Relaxed structures from a DFT study of RhCl(CO) adsorbed on Si-terminated MnP-type RhSi(011) (axes b < a < c)

They can include metastable forms and reference structures, such as a clean host or a free molecule. Learned potentials proposed many of the starting structures, and made any amorphous part.

A slab (CClORh49Si48), relaxed in rev-vdW-DF2 with the first 48 atoms held:
100
Lattice="13.2151 0 0 -5.5688 11.9845 0 0 0 25" pbc="T T F"
Si 12.645 1.027 6
Si 5.431 1.414 6
Si 7.949 4.023 6
Si 0.735 4.41 6
Si 3.253 7.019 6
Si 9.255 7.406 6
Si -1.443 10.016 6
Si 4.559 10.403 6
Rh 10.353 0.718 6.726
Rh 1.421 2.201 6.726
Rh 5.657 3.714 6.726
Rh 9.94 5.197 6.726
Rh 0.961 6.71 6.726
Rh 5.244 8.194 6.726
Rh -3.735 9.707 6.726
Rh 0.548 11.19 6.726
Rh 3.475 0.243 6.992
Rh 7.711 1.756 6.992
Rh -1.221 3.239 6.992
Rh 3.015 4.752 6.992
Rh 7.298 6.235 6.992
Rh -1.681 7.748 6.992
Rh 2.602 9.231 6.992
Rh 6.838 10.744 6.992
Si 3.701 2.543 7.718
Si 9.702 2.93 7.718
Si -0.995 5.539 7.718
Si 5.006 5.926 7.718
Si 7.524 8.535 7.718
Si 0.31 8.922 7.718
Si 2.828 11.531 7.718
Si -4.386 11.918 7.718
Si 0.161 2.173 8.795
Si 6.162 2.559 8.795
Si 8.68 5.169 8.795
Si 1.466 5.556 8.795
Si 3.984 8.165 8.795
Si -3.23 8.552 8.795
Si -0.712 11.161 8.795
Si 5.289 11.548 8.795
Rh 6.848 0.35 9.521
Rh 11.084 1.863 9.521
Rh 2.152 3.346 9.521
Rh 6.388 4.859 9.521
Rh -2.544 6.343 9.521
Rh 1.692 7.856 9.521
Rh 5.975 9.339 9.521
Rh -3.004 10.852 9.521
Rh 4.236 1.403 9.688
Rh 8.44 2.919 9.739
Rh -0.467 4.392 9.735
Rh 3.742 5.905 9.739
Rh 8.051 7.397 9.743
Rh -0.954 8.91 9.734
Rh 3.344 10.384 9.736
Rh 7.565 11.91 9.733
Si 1.923 1.112 10.424
Si 9.125 0.704 10.483
Si 4.417 3.696 10.497
Si 10.454 4.078 10.48
Si -0.261 6.7 10.482
Si 5.75 7.075 10.479
Si 8.247 9.704 10.508
Si 1.025 10.069 10.536
Si 5.638 0.463 11.617
Si 11.713 0.781 11.667
Si 0.953 3.419 11.693
Si 7.005 3.783 11.669
Si 9.442 6.458 11.664
Si 2.317 6.768 11.668
Si 4.749 9.452 11.664
Si -2.393 9.775 11.655
Rh 3.338 0.139 12.046
Rh 7.716 1.575 12.272
Rh -1.37 3.162 12.255
Rh 3.008 4.545 12.297
Rh 7.138 6.157 12.258
Rh -1.67 7.57 12.256
Rh 2.439 9.157 12.264
Rh 6.847 10.55 12.294
Rh 0.73 1.112 12.445
Rh 5.003 2.614 12.502
Rh 9.242 4.164 12.498
Rh 0.326 5.625 12.495
Rh 4.54 7.15 12.499
Rh 8.858 8.64 12.521
Rh 4.149 11.628 12.505
Rh -0.165 10.188 12.659
Si 9.949 1.952 13.04
Si -1.975 5.34 13.049
Si 5.236 4.927 13.05
Si 0.554 7.942 13.055
Si 6.535 8.33 13.055
Si 1.864 11.334 13.065
Si 2.688 2.286 13.225
Si -4.153 10.943 13.202
Rh 2.665 0.331 14.594
Cl -1.177 10.693 15.01
C 1.753 0.649 16.218
O 1.083 0.842 17.137

A slab (CClORh49Si48), relaxed in rev-vdW-DF2 with the first 48 atoms held:
100
Lattice="13.2151 0 0 -5.5688 11.9845 0 0 0 25" pbc="T T F"
Si 12.645 1.027 6
Si 5.431 1.414 6
Si 7.949 4.023 6
Si 0.735 4.41 6
Si 3.253 7.019 6
Si 9.255 7.406 6
Si -1.443 10.016 6
Si 4.559 10.403 6
Rh 10.353 0.718 6.726
Rh 1.421 2.201 6.726
Rh 5.657 3.714 6.726
Rh 9.94 5.197 6.726
Rh 0.961 6.71 6.726
Rh 5.244 8.194 6.726
Rh -3.735 9.707 6.726
Rh 0.548 11.19 6.726
Rh 3.475 0.243 6.992
Rh 7.711 1.756 6.992
Rh -1.221 3.239 6.992
Rh 3.015 4.752 6.992
Rh 7.298 6.235 6.992
Rh -1.681 7.748 6.992
Rh 2.602 9.231 6.992
Rh 6.838 10.744 6.992
Si 3.701 2.543 7.718
Si 9.702 2.93 7.718
Si -0.995 5.539 7.718
Si 5.006 5.926 7.718
Si 7.524 8.535 7.718
Si 0.31 8.922 7.718
Si 2.828 11.531 7.718
Si -4.386 11.918 7.718
Si 0.161 2.173 8.795
Si 6.162 2.559 8.795
Si 8.68 5.169 8.795
Si 1.466 5.556 8.795
Si 3.984 8.165 8.795
Si -3.23 8.552 8.795
Si -0.712 11.161 8.795
Si 5.289 11.548 8.795
Rh 6.848 0.35 9.521
Rh 11.084 1.863 9.521
Rh 2.152 3.346 9.521
Rh 6.388 4.859 9.521
Rh -2.544 6.343 9.521
Rh 1.692 7.856 9.521
Rh 5.975 9.339 9.521
Rh -3.004 10.852 9.521
Rh 4.223 1.394 9.735
Rh 8.444 2.914 9.732
Rh -0.471 4.393 9.736
Rh 8.044 7.39 9.732
Rh -0.95 8.91 9.729
Rh 3.348 10.378 9.731
Rh 7.569 11.905 9.746
Rh 3.759 5.936 9.756
Si 9.134 0.699 10.492
Si 1.934 1.082 10.487
Si 4.433 3.704 10.485
Si 10.448 4.076 10.482
Si -0.271 6.7 10.481
Si 5.759 7.083 10.536
Si 8.253 9.694 10.493
Si 1.048 10.078 10.487
Si 2.293 6.774 11.637
Si 4.746 9.435 11.574
Si 5.622 0.465 11.668
Si 11.713 0.806 11.655
Si 0.933 3.463 11.662
Si 7.018 3.79 11.656
Si 9.438 6.448 11.651
Si -2.367 9.799 11.669
Rh 3.319 0.173 12.277
Rh 7.726 1.575 12.257
Rh -1.373 3.171 12.263
Rh 3.027 4.568 12.27
Rh 7.133 6.164 12.291
Rh -1.672 7.577 12.258
Rh 2.439 9.155 12.266
Rh 6.816 10.565 12.261
Rh 0.723 1.173 12.502
Rh 5.03 2.642 12.506
Rh 9.239 4.16 12.505
Rh 0.326 5.638 12.503
Rh 4.466 7.152 12.542
Rh 8.863 8.621 12.493
Rh -0.143 10.163 12.522
Rh 4.161 11.652 12.568
Si -1.983 5.346 13.045
Si -4.163 10.932 13.046
Si 9.953 1.96 13.07
Si 2.721 2.349 13.055
Si 5.263 4.941 13.065
Si 0.541 7.94 13.064
Si 1.854 11.343 13.073
Si 6.681 8.274 13.258
Rh 4.843 9.35 14.054
Cl 3.788 7.484 15.093
C 5.424 10.661 15.252
O 5.844 11.447 15.987

A slab (CClORh49Si48), relaxed in rev-vdW-DF2 with the first 48 atoms held:
100
Lattice="13.2151 0 0 -5.5688 11.9845 0 0 0 25" pbc="T T F"
Si 12.645 1.027 6
Si 5.431 1.414 6
Si 7.949 4.023 6
Si 0.735 4.41 6
Si 3.253 7.019 6
Si 9.255 7.406 6
Si -1.443 10.016 6
Si 4.559 10.403 6
Rh 10.353 0.718 6.726
Rh 1.421 2.201 6.726
Rh 5.657 3.714 6.726
Rh 9.94 5.197 6.726
Rh 0.961 6.71 6.726
Rh 5.244 8.194 6.726
Rh -3.735 9.707 6.726
Rh 0.548 11.19 6.726
Rh 3.475 0.243 6.992
Rh 7.711 1.756 6.992
Rh -1.221 3.239 6.992
Rh 3.015 4.752 6.992
Rh 7.298 6.235 6.992
Rh -1.681 7.748 6.992
Rh 2.602 9.231 6.992
Rh 6.838 10.744 6.992
Si 3.701 2.543 7.718
Si 9.702 2.93 7.718
Si -0.995 5.539 7.718
Si 5.006 5.926 7.718
Si 7.524 8.535 7.718
Si 0.31 8.922 7.718
Si 2.828 11.531 7.718
Si -4.386 11.918 7.718
Si 0.161 2.173 8.795
Si 6.162 2.559 8.795
Si 8.68 5.169 8.795
Si 1.466 5.556 8.795
Si 3.984 8.165 8.795
Si -3.23 8.552 8.795
Si -0.712 11.161 8.795
Si 5.289 11.548 8.795
Rh 6.848 0.35 9.521
Rh 11.084 1.863 9.521
Rh 2.152 3.346 9.521
Rh 6.388 4.859 9.521
Rh -2.544 6.343 9.521
Rh 1.692 7.856 9.521
Rh 5.975 9.339 9.521
Rh -3.004 10.852 9.521
Rh 4.215 1.388 9.725
Rh 8.439 2.917 9.744
Rh -0.467 4.391 9.732
Rh 3.743 5.916 9.717
Rh 8.045 7.387 9.738
Rh 3.356 10.386 9.726
Rh 7.566 11.908 9.727
Rh -0.933 8.938 9.768
Si 9.121 0.706 10.5
Si 1.926 1.089 10.501
Si 4.426 3.7 10.476
Si 10.456 4.075 10.477
Si -0.262 6.699 10.474
Si 5.747 7.069 10.484
Si 8.243 9.696 10.479
Si 1.092 10.076 10.49
Si 5.605 0.459 11.564
Si -2.429 9.764 11.644
Si 11.703 0.793 11.669
Si 0.959 3.428 11.71
Si 6.988 3.78 11.674
Si 9.425 6.45 11.665
Si 2.311 6.785 11.666
Si 4.737 9.439 11.658
Rh 3.026 4.574 12.217
Rh -1.695 7.546 12.245
Rh 3.3 0.153 12.286
Rh 7.679 1.568 12.274
Rh -1.381 3.159 12.255
Rh 7.126 6.148 12.263
Rh 2.432 9.169 12.27
Rh 6.833 10.561 12.254
Rh -0.235 10.136 12.435
Rh 0.711 1.163 12.488
Rh 4.992 2.628 12.529
Rh 9.228 4.158 12.481
Rh 0.323 5.63 12.483
Rh 4.534 7.155 12.502
Rh 8.831 8.631 12.504
Rh 4.146 11.609 12.501
Si 9.911 1.94 13.035
Si -1.983 5.327 13.038
Si 0.534 7.951 13.048
Si 6.525 8.327 13.049
Si 5.219 4.925 13.073
Si -4.173 10.945 13.065
Si 2.715 2.344 13.301
Si 1.937 11.264 13.273
Rh 5.665 0.36 14.039
C -0.632 11.2 15.32
Cl 2.386 2.539 15.364
O -1.092 10.441 16.06

A slab (CClORh49Si48), relaxed in rev-vdW-DF2 with the first 48 atoms held:
100
Lattice="13.2151 0 0 -5.5688 11.9845 0 0 0 25" pbc="T T F"
Si 12.645 1.027 6
Si 5.431 1.414 6
Si 7.949 4.023 6
Si 0.735 4.41 6
Si 3.253 7.019 6
Si 9.255 7.406 6
Si -1.443 10.016 6
Si 4.559 10.403 6
Rh 10.353 0.718 6.726
Rh 1.421 2.201 6.726
Rh 5.657 3.714 6.726
Rh 9.94 5.197 6.726
Rh 0.961 6.71 6.726
Rh 5.244 8.194 6.726
Rh -3.735 9.707 6.726
Rh 0.548 11.19 6.726
Rh 3.475 0.243 6.992
Rh 7.711 1.756 6.992
Rh -1.221 3.239 6.992
Rh 3.015 4.752 6.992
Rh 7.298 6.235 6.992
Rh -1.681 7.748 6.992
Rh 2.602 9.231 6.992
Rh 6.838 10.744 6.992
Si 3.701 2.543 7.718
Si 9.702 2.93 7.718
Si -0.995 5.539 7.718
Si 5.006 5.926 7.718
Si 7.524 8.535 7.718
Si 0.31 8.922 7.718
Si 2.828 11.531 7.718
Si -4.386 11.918 7.718
Si 0.161 2.173 8.795
Si 6.162 2.559 8.795
Si 8.68 5.169 8.795
Si 1.466 5.556 8.795
Si 3.984 8.165 8.795
Si -3.23 8.552 8.795
Si -0.712 11.161 8.795
Si 5.289 11.548 8.795
Rh 6.848 0.35 9.521
Rh 11.084 1.863 9.521
Rh 2.152 3.346 9.521
Rh 6.388 4.859 9.521
Rh -2.544 6.343 9.521
Rh 1.692 7.856 9.521
Rh 5.975 9.339 9.521
Rh -3.004 10.852 9.521
Rh 4.223 1.397 9.736
Rh -0.469 4.396 9.725
Rh 3.745 5.916 9.731
Rh 8.034 7.378 9.734
Rh -0.951 8.911 9.74
Rh 3.347 10.383 9.733
Rh 7.574 11.903 9.737
Rh 8.461 2.948 9.766
Si 9.13 0.709 10.476
Si 1.928 1.083 10.48
Si 4.421 3.707 10.484
Si 10.48 4.088 10.487
Si -0.261 6.701 10.499
Si 5.744 7.071 10.504
Si 8.265 9.668 10.532
Si 1.059 10.07 10.487
Si 6.967 3.79 11.637
Si 9.437 6.494 11.58
Si 5.613 0.474 11.664
Si 11.703 0.799 11.66
Si 0.923 3.47 11.651
Si 2.325 6.81 11.668
Si 4.743 9.463 11.66
Si -2.388 9.793 11.66
Rh 7.709 1.58 12.248
Rh 3.313 0.186 12.273
Rh -1.389 3.185 12.265
Rh 3.02 4.594 12.268
Rh 7.134 6.159 12.318
Rh -1.687 7.575 12.26
Rh 2.443 9.17 12.278
Rh 6.849 10.573 12.271
Rh 9.163 4.169 12.445
Rh 0.71 1.192 12.499
Rh 5.015 2.655 12.512
Rh 0.34 5.633 12.507
Rh 4.547 7.175 12.532
Rh -0.158 10.168 12.496
Rh 4.147 11.64 12.499
Rh 8.853 8.661 12.668
Si 9.934 1.973 13.047
Si 2.708 2.364 13.046
Si -4.158 10.998 13.048
Si 1.839 11.345 13.048
Si 5.225 4.958 13.078
Si 0.535 7.947 13.057
Si 6.519 8.368 13.077
Si -1.865 5.274 13.238
Rh 9.529 6.33 14.071
Cl -3.665 8.389 15.235
C 8.865 5.089 15.293
O 8.455 4.293 16.022

A slab (CClORh49Si48), relaxed in rev-vdW-DF2 with the first 48 atoms held:
100
Lattice="13.2151 0 0 -5.5688 11.9845 0 0 0 25" pbc="T T F"
Si 12.645 1.027 6
Si 5.431 1.414 6
Si 7.949 4.023 6
Si 0.735 4.41 6
Si 3.253 7.019 6
Si 9.255 7.406 6
Si -1.443 10.016 6
Si 4.559 10.403 6
Rh 10.353 0.718 6.726
Rh 1.421 2.201 6.726
Rh 5.657 3.714 6.726
Rh 9.94 5.197 6.726
Rh 0.961 6.71 6.726
Rh 5.244 8.194 6.726
Rh -3.735 9.707 6.726
Rh 0.548 11.19 6.726
Rh 3.475 0.243 6.992
Rh 7.711 1.756 6.992
Rh -1.221 3.239 6.992
Rh 3.015 4.752 6.992
Rh 7.298 6.235 6.992
Rh -1.681 7.748 6.992
Rh 2.602 9.231 6.992
Rh 6.838 10.744 6.992
Si 3.701 2.543 7.718
Si 9.702 2.93 7.718
Si -0.995 5.539 7.718
Si 5.006 5.926 7.718
Si 7.524 8.535 7.718
Si 0.31 8.922 7.718
Si 2.828 11.531 7.718
Si -4.386 11.918 7.718
Si 0.161 2.173 8.795
Si 6.162 2.559 8.795
Si 8.68 5.169 8.795
Si 1.466 5.556 8.795
Si 3.984 8.165 8.795
Si -3.23 8.552 8.795
Si -0.712 11.161 8.795
Si 5.289 11.548 8.795
Rh 6.848 0.35 9.521
Rh 11.084 1.863 9.521
Rh 2.152 3.346 9.521
Rh 6.388 4.859 9.521
Rh -2.544 6.343 9.521
Rh 1.692 7.856 9.521
Rh 5.975 9.339 9.521
Rh -3.004 10.852 9.521
Rh 4.226 1.393 9.729
Rh 8.438 2.918 9.724
Rh -0.472 4.392 9.732
Rh 3.742 5.918 9.731
Rh 8.048 7.386 9.733
Rh -0.95 8.929 9.743
Rh 3.357 10.382 9.724
Rh 7.566 11.907 9.731
Si 9.116 0.709 10.471
Si 1.929 1.079 10.477
Si 4.431 3.702 10.472
Si 10.446 4.078 10.485
Si -0.273 6.714 10.49
Si 5.749 7.072 10.478
Si 8.248 9.694 10.477
Si 1.074 10.085 10.463
Si 4.715 9.432 11.649
Si 5.637 0.411 11.679
Si 11.698 0.788 11.667
Si 0.91 3.438 11.66
Si 7.01 3.777 11.66
Si 9.447 6.446 11.671
Si 2.267 6.791 11.689
Si -2.399 9.747 11.663
Rh 3.309 0.153 12.239
Rh 7.708 1.567 12.242
Rh 3.012 4.562 12.237
Rh 2.413 9.127 12.199
Rh 6.826 10.556 12.248
Rh -1.395 3.147 12.26
Rh 7.133 6.151 12.251
Rh -1.676 7.533 12.275
Rh -0.193 10.092 12.416
Rh 0.713 1.155 12.499
Rh 5.016 2.617 12.482
Rh 9.231 4.154 12.5
Rh 0.317 5.607 12.455
Rh 4.527 7.143 12.495
Rh 8.828 8.622 12.498
Rh 4.128 11.605 12.465
Si 2.717 2.331 13.033
Si 5.236 4.928 13.029
Si 6.519 8.325 13.032
Si -4.159 10.928 13.038
Si 9.916 1.927 13.052
Si -1.983 5.327 13.069
Si 1.839 11.362 13.204
Si 0.537 7.91 13.288
Rh 1.319 9.811 14.738
Cl 0.871 7.393 15.419
C 0.325 10.878 15.895
O -0.382 11.58 16.48
